Relaxed crystal structures

Ca2(CN2)Cl2 (C2/m), relaxed in r2SCAN:
{"group": "C2/m", "cell": {"a": 9.354, "b": 3.983, "c": 6.937, "beta": 98.18}, "sites": [["Ca", "4i", 0.3135, 0, 0.2272], ["C", "2a", 0, 0, 0], ["N", "4i", 0.1185, 0, 0.9438], ["Cl", "4i", 0.3726, 0, 0.6469]]}

Sc2CCl2 (P-3m1), relaxed in r2SCAN:
{"group": "P-3m1", "cell": {"a": 3.439, "c": 9.152}, "sites": [["C", "1a", 0, 0, 0], ["Sc", "2d", "1/3", "2/3", 0.1342], ["Cl", "2d", "1/3", "2/3", 0.6841]]}

Mg2(CN2)Cl2 (P-3m1), relaxed in r2SCAN:
{"group": "P-3m1", "cell": {"a": 3.445, "c": 10.906}, "sites": [["C", "1a", 0, 0, 0], ["N", "2c", 0, 0, 0.1126], ["Mg", "2d", "1/3", "2/3", 0.2126], ["Cl", "2d", "1/3", "2/3", 0.656]]}
